Relaxed structures from a DFT study of Pd on Al's site at the 1/2⟨110⟩ edge dislocation in Al (Fm-3m)

They can include metastable forms and reference structures, such as a clean host or a free molecule. Learned potentials proposed many of the starting structures, and made any amorphous part.

The defect in the dipole's cell (Al743Pd), relaxed in PBEsol with the first 502 atoms held:
744
Lattice="44.2214 0 0 0.0733 27.8419 2.4589 0 0 9.8355" pbc="T T T"
Al 5.705 1.381 0.748
Al 17.616 1.38 0.744
Al 8.663 1.494 0.717
Al 11.652 1.538 0.703
Al 14.649 1.497 0.713
Al 35.269 0.74 0.849
Al 29.39 0.795 0.841
Al 38.201 0.826 0.834
Al 26.454 0.918 0.82
Al 41.128 0.952 0.814
Al 23.516 1.069 0.798
Al 44.054 1.094 0.795
Al 2.763 1.239 0.775
Al 20.571 1.227 0.774
Al 29.549 7.71 0.784
Al 26.724 7.805 0.781
Al 23.913 7.932 0.781
Al 43.688 7.966 0.775
Al 2.254 8.104 0.787
Al 21.132 8.079 0.795
Al 18.395 8.247 0.841
Al 4.997 8.258 0.827
Al 32.329 0.727 0.852
Al 7.69 8.405 0.917
Al 15.707 8.394 0.939
Al 10.361 8.413 1.019
Al 13.035 8.398 1.031
Al 7.086 3.719 1.524
Al 16.238 3.718 1.517
Al 10.112 3.793 1.476
Al 13.195 3.79 1.47
Al 33.798 3.027 1.644
Al 27.994 3.139 1.628
Al 30.898 3.052 1.641
Al 36.697 3.073 1.636
Al 39.597 3.172 1.621
Al 25.085 3.265 1.61
Al 42.499 3.298 1.605
Al 1.188 3.435 1.587
Al 22.164 3.411 1.589
Al 4.118 3.578 1.564
Al 19.221 3.568 1.561
Al 25.406 10.202 1.598
Al 22.637 10.352 1.61
Al 3.505 10.539 1.625
Al 19.889 10.521 1.634
Al 22.864 17.443 1.628
Al 20.097 17.596 1.641
Al 6.101 17.719 1.649
Al 17.312 17.719 1.646
Al 8.904 17.8 1.65
Al 11.71 17.828 1.65
Al 14.514 17.8 1.649
Al 6.241 10.697 1.658
Al 17.155 10.689 1.668
Al 8.977 10.79 1.696
Al 11.7 10.8 1.716
Al 14.421 10.78 1.704
Al 11.655 6.036 2.095
Al 8.524 6.027 2.199
Al 14.783 6.018 2.173
Al 5.454 5.922 2.335
Al 17.883 5.912 2.322
Al 32.364 5.342 2.441
Al 29.497 5.393 2.436
Al 35.23 5.352 2.439
Al 38.097 5.42 2.431
Al 26.625 5.492 2.425
Al 40.967 5.527 2.42
Al 23.745 5.62 2.411
Al 43.842 5.652 2.407
Al 2.512 5.784 2.388
Al 20.845 5.761 2.386
Al 24.095 12.63 2.425
Al 21.346 12.799 2.448
Al 24.37 19.717 2.442
Al 1.468 26.739 2.443
Al 22.008 26.727 2.445
Al 4.394 26.88 2.424
Al 19.069 26.879 2.423
Al 7.321 27.003 2.404
Al 16.133 27.007 2.401
Al 4.802 12.976 2.467
Al 18.598 12.964 2.473
Al 7.563 13.094 2.491
Al 10.326 13.146 2.512
Al 13.083 13.143 2.515
Al 15.841 13.085 2.497
Al 21.592 19.866 2.459
Al 4.633 19.992 2.464
Al 18.784 19.995 2.46
Al 7.463 20.091 2.46
Al 10.297 20.148 2.455
Al 13.13 20.15 2.454
Al 15.961 20.096 2.456
Al 27.911 26.417 2.5
Al 24.955 26.569 2.469
Al 42.76 26.595 2.463
Al 22.045 1.147 3.245
Al 1.297 1.166 3.244
Al 4.233 1.311 3.221
Al 19.095 1.305 3.219
Al 7.181 1.444 3.191
Al 16.135 1.446 3.186
Al 10.153 1.526 3.166
Al 13.155 1.528 3.164
Al 28.135 7.753 3.241
Al 25.316 7.866 3.239
Al 0.865 8.034 3.237
Al 22.517 8.003 3.244
Al 33.799 0.723 3.311
Al 30.859 0.752 3.307
Al 36.736 0.776 3.302
Al 27.922 0.852 3.29
Al 39.665 0.886 3.283
Al 24.986 0.992 3.268
Al 42.591 1.023 3.263
Al 3.632 8.179 3.261
Al 19.757 8.16 3.271
Al 6.349 8.34 3.325
Al 17.047 8.333 3.343
Al 22.78 15.08 3.26
Al 20.027 15.244 3.281
Al 6.145 15.385 3.292
Al 17.263 15.379 3.293
Al 8.927 15.467 3.3
Al 11.709 15.494 3.305
Al 14.488 15.464 3.302
Al 26.151 21.96 3.344
Al 23.22 22.108 3.301
Al 3.112 22.243 3.283
Al 20.329 22.245 3.282
Al 5.983 22.359 3.272
Al 8.851 22.444 3.263
Al 14.583 22.448 3.261
Al 17.453 22.364 3.269
Al 11.717 22.477 3.258
Al 9.027 8.428 3.433
Al 11.697 8.394 3.499
Al 14.37 8.41 3.452
Al 11.652 3.796 3.923
Al 2.65 3.506 4.036
Al 20.697 3.488 4.035
Al 17.735 3.647 4
Al 5.596 3.651 4.005
Al 8.59 3.769 3.958
Al 14.726 3.768 3.95
Al 32.348 3.03 4.102
Al 35.247 3.042 4.1
Al 29.447 3.089 4.094
Al 38.147 3.118 4.088
Al 26.541 3.199 4.078
Al 41.047 3.233 4.072
Al 23.627 3.337 4.059
Al 43.952 3.366 4.055
Al 26.798 10.138 4.054
Al 24.019 10.274 4.062
Al 21.261 10.434 4.079
Al 2.13 10.458 4.072
Al 4.874 10.62 4.099
Al 18.521 10.609 4.109
Al 15.787 10.747 4.146
Al 7.609 10.757 4.136
Al 24.239 17.359 4.075
Al 21.483 17.522 4.095
Al 4.702 17.663 4.107
Al 18.706 17.662 4.103
Al 7.502 17.765 4.108
Al 10.307 17.821 4.109
Al 13.113 17.821 4.108
Al 15.914 17.766 4.107
Al 24.828 24.307 4.126
Al 1.567 24.467 4.101
Al 21.895 24.46 4.102
Al 4.472 24.598 4.084
Al 18.979 24.6 4.082
Al 7.372 24.71 4.068
Al 16.072 24.715 4.065
Al 10.271 24.779 4.057
Al 13.17 24.782 4.056
Al 10.341 10.801 4.169
Al 13.059 10.794 4.173
Al 10.096 6.039 4.586
Al 13.213 6.032 4.57
Al 6.968 5.985 4.738
Al 16.353 5.978 4.715
Al 19.376 5.836 4.822
Al 3.973 5.853 4.828
Al 11.724 27.094 4.846
Al 33.797 5.339 4.899
Al 28.062 5.438 4.89
Al 30.931 5.361 4.898
Al 36.663 5.38 4.894
Al 39.532 5.47 4.885
Al 25.187 5.554 4.878
Al 42.403 5.588 4.873
Al 1.063 5.718 4.858
Al 22.299 5.689 4.859
Al 25.473 12.552 4.875
Al 22.72 12.714 4.894
Al 3.424 12.899 4.914
Al 19.973 12.884 4.919
Al 6.181 13.042 4.938
Al 17.221 13.032 4.944
Al 22.986 19.793 4.912
Al 20.191 19.933 4.919
Al 6.047 20.046 4.921
Al 17.374 20.05 4.917
Al 8.88 20.126 4.916
Al 14.546 20.129 4.914
Al 11.713 20.156 4.913
Al 26.432 26.49 4.943
Al 23.481 26.648 4.915
Al 44.226 26.667 4.911
Al 2.931 26.811 4.892
Al 20.538 26.804 4.893
Al 5.857 26.946 4.872
Al 17.601 26.947 4.871
Al 8.787 27.05 4.854
Al 14.664 27.054 4.852
Al 8.945 13.128 4.961
Al 14.462 13.121 4.967
Al 11.705 13.151 4.976
Al 29.393 26.355 4.975
Al 8.663 1.494 5.635
Al 11.652 1.538 5.621
Al 14.649 1.497 5.631
Al 26.454 0.919 5.738
Al 41.128 0.952 5.732
Al 23.516 1.069 5.716
Al 44.054 1.094 5.713
Al 2.763 1.239 5.692
Al 20.571 1.227 5.692
Al 5.705 1.381 5.666
Al 17.616 1.38 5.662
Al 29.549 7.71 5.702
Al 26.724 7.805 5.698
Al 23.913 7.932 5.698
Al 43.688 7.966 5.693
Al 2.254 8.104 5.704
Al 21.132 8.079 5.712
Al 4.997 8.258 5.745
Al 24.154 14.994 5.707
Al 21.405 15.164 5.73
Al 4.758 15.325 5.746
Al 18.647 15.317 5.747
Al 21.772 22.178 5.749
Al 4.548 22.304 5.736
Al 18.89 22.308 5.734
Al 7.418 22.407 5.726
Al 16.018 22.412 5.723
Al 10.284 22.468 5.719
Al 13.15 22.47 5.718
Al 32.329 0.727 5.77
Al 35.269 0.74 5.767
Al 29.39 0.795 5.759
Al 38.201 0.826 5.752
Al 18.395 8.247 5.759
Al 7.69 8.405 5.835
Al 7.536 15.433 5.756
Al 15.876 15.428 5.757
Al 10.318 15.488 5.762
Al 13.099 15.486 5.763
Al 24.678 22.036 5.776
Al 10.361 8.413 5.937
Al 13.035 8.397 5.948
Al 15.707 8.394 5.856
Al 7.086 3.719 6.442
Al 16.238 3.718 6.435
Al 10.112 3.792 6.393
Al 13.195 3.789 6.388
Al 27.994 3.139 6.546
Al 39.597 3.172 6.539
Al 25.085 3.265 6.528
Al 42.499 3.298 6.522
Al 1.188 3.435 6.505
Al 22.164 3.411 6.507
Al 4.118 3.578 6.481
Al 19.221 3.568 6.479
Al 25.406 10.202 6.516
Al 22.637 10.352 6.528
Al 3.505 10.539 6.543
Al 22.864 17.443 6.545
Al 20.435 24.532 6.55
Al 5.922 24.658 6.534
Al 17.525 24.662 6.532
Al 8.822 24.752 6.52
Al 11.72 24.79 6.514
Al 14.621 24.756 6.518
Al 33.798 3.027 6.561
Al 30.898 3.052 6.558
Al 36.697 3.073 6.554
Al 19.889 10.521 6.552
Al 6.241 10.697 6.576
Al 17.155 10.689 6.586
Al 8.977 10.79 6.614
Al 11.7 10.8 6.634
Al 14.421 10.78 6.622
Al 20.097 17.596 6.559
Al 6.101 17.719 6.567
Al 17.312 17.719 6.564
Al 8.904 17.8 6.567
Al 11.71 17.828 6.567
Al 14.514 17.8 6.566
Al 26.307 24.227 6.601
Al 23.359 24.385 6.572
Al 3.02 24.534 6.551
Al 11.655 6.036 7.013
Al 8.525 6.027 7.116
Al 14.782 6.018 7.09
Al 17.883 5.912 7.24
Al 38.097 5.42 7.349
Al 26.625 5.492 7.343
Al 40.967 5.527 7.338
Al 23.745 5.62 7.328
Al 43.842 5.652 7.325
Al 2.512 5.784 7.306
Al 20.845 5.761 7.304
Al 5.454 5.922 7.253
Al 24.095 12.63 7.343
Al 4.394 26.88 7.342
Al 19.069 26.879 7.341
Al 7.321 27.003 7.321
Al 16.133 27.007 7.319
Al 10.255 27.081 7.307
Al 13.195 27.084 7.307
Al 32.364 5.342 7.358
Al 29.497 5.393 7.354
Al 35.23 5.352 7.356
Al 21.346 12.799 7.365
Al 4.802 12.976 7.385
Al 18.598 12.964 7.391
Al 7.563 13.094 7.408
Al 10.326 13.146 7.43
Al 13.083 13.143 7.433
Al 15.841 13.085 7.415
Al 24.37 19.717 7.36
Al 21.592 19.866 7.376
Al 4.633 19.992 7.382
Al 18.784 19.995 7.377
Al 7.463 20.091 7.377
Al 10.297 20.148 7.373
Al 13.13 20.15 7.372
Al 15.961 20.096 7.374
Al 27.911 26.417 7.418
Al 24.955 26.569 7.387
Al 42.76 26.595 7.38
Al 1.468 26.739 7.361
Al 22.008 26.727 7.363
Al 4.233 1.311 8.139
Al 19.095 1.305 8.136
Al 7.181 1.444 8.108
Al 16.135 1.446 8.104
Al 10.153 1.526 8.083
Al 13.154 1.528 8.081
Al 33.799 0.723 8.229
Al 30.859 0.752 8.224
Al 36.736 0.776 8.219
Al 27.922 0.852 8.207
Al 39.665 0.886 8.2
Al 24.986 0.992 8.185
Al 42.591 1.023 8.18
Al 22.045 1.147 8.163
Al 1.297 1.166 8.161
Al 28.135 7.753 8.158
Al 25.316 7.866 8.156
Al 0.865 8.034 8.155
Al 22.518 8.003 8.161
Al 3.632 8.179 8.178
Al 19.757 8.159 8.188
Al 6.349 8.34 8.242
Al 22.78 15.08 8.178
Al 20.027 15.244 8.198
Al 6.145 15.385 8.21
Al 17.263 15.379 8.211
Al 8.927 15.467 8.218
Al 11.709 15.494 8.223
Al 14.488 15.464 8.22
Al 23.22 22.108 8.219
Al 3.112 22.243 8.201
Al 20.329 22.245 8.2
Al 5.983 22.359 8.19
Al 8.851 22.444 8.18
Al 14.583 22.448 8.178
Al 17.453 22.364 8.187
Al 11.717 22.477 8.176
Al 17.047 8.334 8.26
Al 26.151 21.96 8.262
Al 9.026 8.428 8.35
Al 11.697 8.394 8.416
Al 14.37 8.41 8.369
Al 11.652 3.796 8.841
Al 17.735 3.647 8.917
Al 5.597 3.651 8.922
Al 8.59 3.769 8.875
Al 14.726 3.768 8.867
Al 32.348 3.03 9.02
Al 35.247 3.042 9.017
Al 29.447 3.089 9.011
Al 38.147 3.118 9.005
Al 26.541 3.199 8.996
Al 41.047 3.233 8.989
Al 23.627 3.337 8.976
Al 43.952 3.366 8.972
Al 2.649 3.506 8.953
Al 20.697 3.488 8.953
Al 26.798 10.138 8.971
Al 24.019 10.274 8.979
Al 21.261 10.434 8.996
Al 2.13 10.458 8.99
Al 4.874 10.62 9.017
Al 18.522 10.609 9.026
Al 24.239 17.359 8.993
Al 21.483 17.522 9.012
Al 4.702 17.663 9.024
Al 18.706 17.662 9.021
Al 7.502 17.765 9.025
Al 10.307 17.821 9.026
Al 13.113 17.821 9.025
Al 15.914 17.766 9.024
Al 24.828 24.307 9.044
Al 1.567 24.467 9.018
Al 21.895 24.46 9.019
Al 4.472 24.598 9.001
Al 18.979 24.6 8.999
Al 7.372 24.71 8.985
Al 16.072 24.715 8.983
Al 10.271 24.779 8.975
Al 13.17 24.782 8.974
Al 15.787 10.747 9.063
Al 7.609 10.757 9.053
Al 10.341 10.801 9.086
Al 13.059 10.794 9.09
Al 10.095 6.039 9.503
Al 13.213 6.032 9.488
Al 16.352 5.978 9.631
Al 19.376 5.836 9.739
Al 3.973 5.853 9.745
Al 6.968 5.985 9.654
Al 33.797 5.339 9.816
Al 28.062 5.438 9.807
Al 30.931 5.361 9.815
Al 36.663 5.38 9.811
Al 39.532 5.47 9.802
Al 25.187 5.554 9.795
Al 42.403 5.588 9.79
Al 1.063 5.718 9.775
Al 22.299 5.689 9.777
Al 25.473 12.552 9.792
Al 22.72 12.714 9.812
Al 3.424 12.899 9.832
Al 19.973 12.884 9.837
Al 22.986 19.793 9.829
Al 20.191 19.933 9.836
Al 6.047 20.046 9.838
Al 17.374 20.05 9.834
Al 8.88 20.126 9.833
Al 14.546 20.129 9.831
Al 11.713 20.156 9.83
Al 23.481 26.648 9.833
Al 44.226 26.667 9.828
Al 2.931 26.811 9.81
Al 20.538 26.804 9.81
Al 5.857 26.946 9.79
Al 17.601 26.948 9.788
Al 8.787 27.05 9.771
Al 11.724 27.094 9.764
Al 14.664 27.054 9.77
Al 6.181 13.042 9.855
Al 17.221 13.032 9.861
Al 8.945 13.128 9.878
Al 14.462 13.122 9.884
Al 11.705 13.151 9.893
Al 29.393 26.355 9.893
Al 26.432 26.49 9.86
Al 24.154 14.994 10.624
Al 21.405 15.164 10.648
Al 7.418 22.407 10.643
Al 16.018 22.412 10.64
Al 10.284 22.468 10.636
Al 13.15 22.47 10.635
Al 4.758 15.325 10.664
Al 18.647 15.317 10.664
Al 7.536 15.433 10.673
Al 15.876 15.428 10.674
Al 10.318 15.488 10.68
Al 13.099 15.486 10.681
Al 24.677 22.036 10.693
Al 21.772 22.178 10.667
Al 4.548 22.304 10.654
Al 18.89 22.308 10.651
Al 17.525 24.662 11.449
Al 8.822 24.751 11.437
Al 11.72 24.79 11.431
Al 14.621 24.756 11.435
Al 26.307 24.227 11.519
Al 23.359 24.385 11.489
Al 3.02 24.534 11.468
Al 20.435 24.532 11.468
Al 5.922 24.658 11.452
Al 10.255 27.081 12.225
Al 13.195 27.084 12.224
Al 32.381 7.664 0.786
Al 35.215 7.67 0.785
Al 38.046 7.734 0.781
Al 40.875 7.84 0.776
Al 31.088 17.026 1.535
Al 33.833 17 1.53
Al 30.992 10.008 1.591
Al 33.8 9.989 1.593
Al 36.603 10.033 1.593
Al 28.194 10.083 1.593
Al 39.402 10.112 1.595
Al 42.198 10.234 1.595
Al 0.751 10.381 1.605
Pd 36.518 16.948 1.576
Al 28.35 17.11 1.568
Al 39.214 17.129 1.588
Al 25.613 17.273 1.603
Al 41.982 17.3 1.622
Al 0.523 17.455 1.639
Al 3.304 17.599 1.646
Al 32.477 19.403 2.193
Al 35.146 19.354 2.217
Al 29.795 19.411 2.289
Al 37.784 19.379 2.324
Al 32.405 12.323 2.395
Al 35.189 12.348 2.398
Al 29.627 12.377 2.4
Al 37.967 12.412 2.407
Al 26.855 12.483 2.41
Al 40.747 12.506 2.417
Al 43.511 12.659 2.428
Al 2.046 12.82 2.445
Al 27.106 19.547 2.391
Al 40.48 19.571 2.415
Al 43.242 19.729 2.459
Al 1.814 19.866 2.466
Al 30.881 26.308 2.529
Al 33.881 26.275 2.533
Al 36.864 26.334 2.518
Al 39.818 26.448 2.487
Al 30.964 7.68 3.245
Al 33.796 7.659 3.246
Al 36.631 7.696 3.241
Al 39.464 7.782 3.237
Al 42.285 7.901 3.233
Al 33.783 14.647 3.196
Al 31.037 14.684 3.194
Al 36.558 14.714 3.196
Al 28.281 14.771 3.211
Al 39.336 14.776 3.238
Al 25.527 14.911 3.235
Al 42.079 14.937 3.253
Al 0.61 15.101 3.268
Al 3.372 15.255 3.282
Al 41.551 21.974 3.323
Al 0.235 22.114 3.297
Al 38.574 21.831 3.388
Al 29.188 21.823 3.458
Al 35.456 21.767 3.536
Al 32.339 21.77 3.583
Al 35.201 9.999 4.05
Al 32.456 17.005 3.98
Al 35.172 17.013 3.965
Al 29.719 17.058 4.01
Al 37.875 17.067 4.006
Al 26.982 17.187 4.045
Al 29.593 10.04 4.051
Al 32.395 9.993 4.051
Al 38.004 10.062 4.051
Al 40.803 10.17 4.054
Al 43.587 10.306 4.059
Al 40.606 17.21 4.058
Al 43.363 17.379 4.092
Al 1.912 17.529 4.101
Al 39.927 24.175 4.143
Al 42.871 24.324 4.118
Al 30.811 24.035 4.21
Al 33.894 24.011 4.229
Al 27.794 24.15 4.162
Al 36.943 24.052 4.19
Al 31.135 19.394 4.689
Al 33.807 19.402 4.65
Al 36.467 19.395 4.749
Al 28.453 19.464 4.804
Al 39.136 19.486 4.837
Al 31.014 12.344 4.857
Al 33.797 12.321 4.86
Al 28.239 12.424 4.863
Al 36.578 12.355 4.864
Al 39.359 12.445 4.874
Al 42.13 12.58 4.882
Al 0.669 12.738 4.895
Al 25.745 19.633 4.881
Al 41.86 19.65 4.899
Al 0.417 19.8 4.924
Al 3.222 19.932 4.924
Al 41.291 26.52 4.932
Al 32.379 26.28 4.992
Al 35.377 26.292 4.988
Al 38.344 26.383 4.96
Al 32.417 14.667 5.65
Al 35.177 14.682 5.639
Al 32.38 7.663 5.705
Al 35.215 7.672 5.703
Al 38.047 7.735 5.698
Al 40.876 7.839 5.694
Al 29.66 14.72 5.661
Al 37.939 14.743 5.663
Al 26.902 14.834 5.681
Al 40.701 14.86 5.703
Al 43.454 15.018 5.72
Al 1.991 15.178 5.733
Al 1.675 22.179 5.749
Al 27.649 21.885 5.847
Al 40.078 21.905 5.804
Al 43.011 22.044 5.766
Al 37.033 21.796 5.925
Al 30.768 21.785 5.992
Al 33.885 21.769 6.046
Al 33.8 17.01 6.445
Al 30.994 10.011 6.51
Al 33.798 9.987 6.512
Al 36.603 10.025 6.512
Al 28.195 10.085 6.511
Al 39.404 10.109 6.513
Al 42.196 10.237 6.515
Al 0.75 10.382 6.524
Al 31.082 17.03 6.454
Al 36.522 17.033 6.467
Al 28.345 17.111 6.486
Al 39.253 17.137 6.513
Al 25.611 17.273 6.521
Al 41.991 17.299 6.54
Al 0.529 17.455 6.556
Al 3.305 17.599 6.564
Al 29.294 24.081 6.643
Al 38.443 24.112 6.624
Al 41.405 24.253 6.587
Al 0.111 24.397 6.567
Al 32.344 24.02 6.686
Al 35.426 24.018 6.675
Al 32.46 19.42 7.12
Al 29.789 19.413 7.207
Al 35.129 19.384 7.152
Al 32.406 12.33 7.314
Al 35.186 12.333 7.321
Al 29.627 12.38 7.318
Al 37.969 12.395 7.328
Al 26.855 12.482 7.327
Al 40.745 12.515 7.335
Al 43.51 12.663 7.346
Al 37.8 19.416 7.263
Al 27.102 19.546 7.309
Al 40.497 19.58 7.339
Al 2.046 12.819 7.363
Al 43.247 19.729 7.375
Al 1.817 19.866 7.385
Al 30.88 26.308 7.445
Al 36.863 26.329 7.435
Al 39.82 26.451 7.404
Al 33.881 26.275 7.451
Al 31.05 14.692 8.115
Al 33.808 14.669 8.114
Al 36.557 14.69 8.105
Al 28.282 14.769 8.128
Al 30.964 7.681 8.162
Al 33.797 7.662 8.164
Al 36.631 7.698 8.159
Al 39.463 7.784 8.155
Al 42.284 7.901 8.151
Al 39.308 14.798 8.158
Al 25.529 14.91 8.154
Al 42.066 14.944 8.174
Al 0.609 15.099 8.185
Al 3.371 15.255 8.2
Al 41.554 21.981 8.237
Al 0.235 22.114 8.215
Al 38.576 21.846 8.311
Al 29.187 21.826 8.373
Al 32.328 21.782 8.508
Al 35.458 21.769 8.466
Al 32.459 17.025 8.913
Al 35.173 17.013 8.943
Al 29.72 17.056 8.926
Al 29.593 10.042 8.969
Al 32.395 9.994 8.969
Al 35.202 10.001 8.971
Al 38.002 10.063 8.972
Al 40.802 10.172 8.972
Al 43.586 10.308 8.976
Al 37.868 17.073 8.984
Al 26.981 17.185 8.963
Al 40.601 17.224 8.992
Al 43.361 17.377 9.007
Al 1.911 17.529 9.021
Al 42.873 24.327 9.035
Al 30.807 24.04 9.126
Al 33.889 24.015 9.149
Al 36.944 24.052 9.111
Al 27.794 24.151 9.08
Al 39.931 24.182 9.065
Al 31.127 19.406 9.611
Al 33.797 19.43 9.569
Al 36.464 19.357 9.671
Al 28.451 19.462 9.722
Al 31.016 12.347 9.773
Al 33.795 12.32 9.774
Al 28.239 12.424 9.78
Al 36.578 12.374 9.786
Al 39.358 12.447 9.79
Al 42.128 12.586 9.798
Al 0.669 12.739 9.813
Al 39.144 19.514 9.761
Al 25.745 19.634 9.799
Al 41.863 19.658 9.82
Al 0.416 19.797 9.841
Al 3.222 19.931 9.843
Al 32.375 26.28 9.911
Al 35.377 26.296 9.906
Al 38.346 26.386 9.879
Al 41.293 26.522 9.851
Al 29.664 14.72 10.575
Al 32.433 14.673 10.569
Al 35.186 14.689 10.579
Al 26.905 14.834 10.6
Al 37.928 14.754 10.603
Al 40.685 14.865 10.622
Al 43.45 15.019 10.634
Al 1.988 15.178 10.652
Al 40.082 21.914 10.727
Al 43.009 22.047 10.683
Al 1.674 22.179 10.666
Al 37.028 21.768 10.849
Al 27.65 21.885 10.764
Al 30.76 21.791 10.913
Al 33.892 21.775 10.973
Al 38.437 24.106 11.542
Al 41.407 24.255 11.509
Al 0.112 24.397 11.486
Al 32.345 24.018 11.605
Al 35.433 24.019 11.59
Al 29.294 24.081 11.563
